Relaxed surfaces of Rh2BeSi (Fm-3m)

Miller indices refer to the conventional cell with roughly a = 5.7 Å. A slab's termination, or an adsorbate's site, needn't be the most stable one. Unless it was free, the lattice is the bulk crystal's, which may come from another functional.

A (110) slab (4 Be, 8 Rh and 4 Si atoms), relaxed in RPBE:
16
Lattice="4.0736 0 0 0 5.761 0 0 0 20.4504" pbc="T T F"
Be 0 0 7.24
Rh 2.037 1.45 7.238
Si 0 2.88 7.151
Rh 2.037 4.311 7.238
Be 2.037 2.88 9.128
Si 2.037 0 9.154
Rh 0 1.445 9.253
Rh 0 4.316 9.253
Rh 2.037 1.435 11.197
Rh 2.037 4.326 11.197
Be 0 0 11.323
Si 0 2.88 11.296
Rh 0 1.431 13.212
Be 2.037 2.88 13.21
Rh 0 4.33 13.212
Si 2.037 0 13.3

A (110) slab with H added as an adsorbate (8 Be, 1 H, 16 Rh and 8 Si atoms), relaxed in RPBE with the first 16 atoms held:
33
Lattice="4.0736 5.761 0 -4.0736 5.761 0 0 0 20.4504" pbc="T T F"
Si 0 2.88 5.901
Si 0 8.641 5.901
Be 0 0 5.99
Rh -2.037 4.311 5.988
Rh 2.037 4.311 5.988
Be 0 5.761 5.99
Rh -2.037 7.211 5.988
Rh 2.037 7.211 5.988
Be -2.037 2.88 7.878
Be 2.037 2.88 7.878
Si -2.037 5.761 7.904
Si 2.037 5.761 7.904
Rh 0 1.445 8.003
Rh 0 4.316 8.003
Rh 0 7.206 8.003
Rh 0 10.077 8.003
Rh -2.047 4.328 9.945
Rh 2.027 7.194 9.945
Si -0.002 2.88 10.043
Rh 2.044 4.321 9.954
Rh -2.029 7.201 9.954
Si 0.004 8.641 10.042
Be -0.001 5.765 10.058
Be -0.001 11.518 10.058
Rh 0 1.412 11.943
Rh 0 4.349 11.943
Be -2.033 2.88 11.958
Rh 0.02 7.214 12.005
Be -2.034 8.641 12.036
Rh 0.02 10.069 12.005
Si -2.035 5.766 12.054
Si 2.039 5.755 12.054
H -0.66 8.641 12.996

A (110) slab with H added as an adsorbate (8 Be, 1 H, 16 Rh and 8 Si atoms), relaxed in RPBE with the first 16 atoms held:
33
Lattice="4.0736 5.761 0 -4.0736 5.761 0 0 0 20.4504" pbc="T T F"
Si 0 2.88 5.901
Si 0 8.641 5.901
Be 0 0 5.99
Rh -2.037 4.311 5.988
Rh 2.037 4.311 5.988
Be 0 5.761 5.99
Rh -2.037 7.211 5.988
Rh 2.037 7.211 5.988
Be -2.037 2.88 7.878
Be 2.037 2.88 7.878
Si -2.037 5.761 7.904
Si 2.037 5.761 7.904
Rh 0 1.445 8.003
Rh 0 4.316 8.003
Rh 0 7.206 8.003
Rh 0 10.077 8.003
Rh -2.026 4.326 9.948
Rh 2.026 4.326 9.948
Rh -2.048 7.196 9.948
Rh 2.048 7.196 9.948
Be 0 5.765 10.045
Si 0 8.641 10.043
Be 0 11.518 10.045
Si 0 2.88 10.053
Rh 0 7.167 11.937
Rh 0 10.116 11.937
Rh 0 1.454 12.015
Be -2.031 2.88 11.982
Be 2.031 2.88 11.982
Rh 0 4.307 12.015
Si -2.037 5.761 12.066
Si 2.037 5.761 12.066
H 0 2.88 13.127
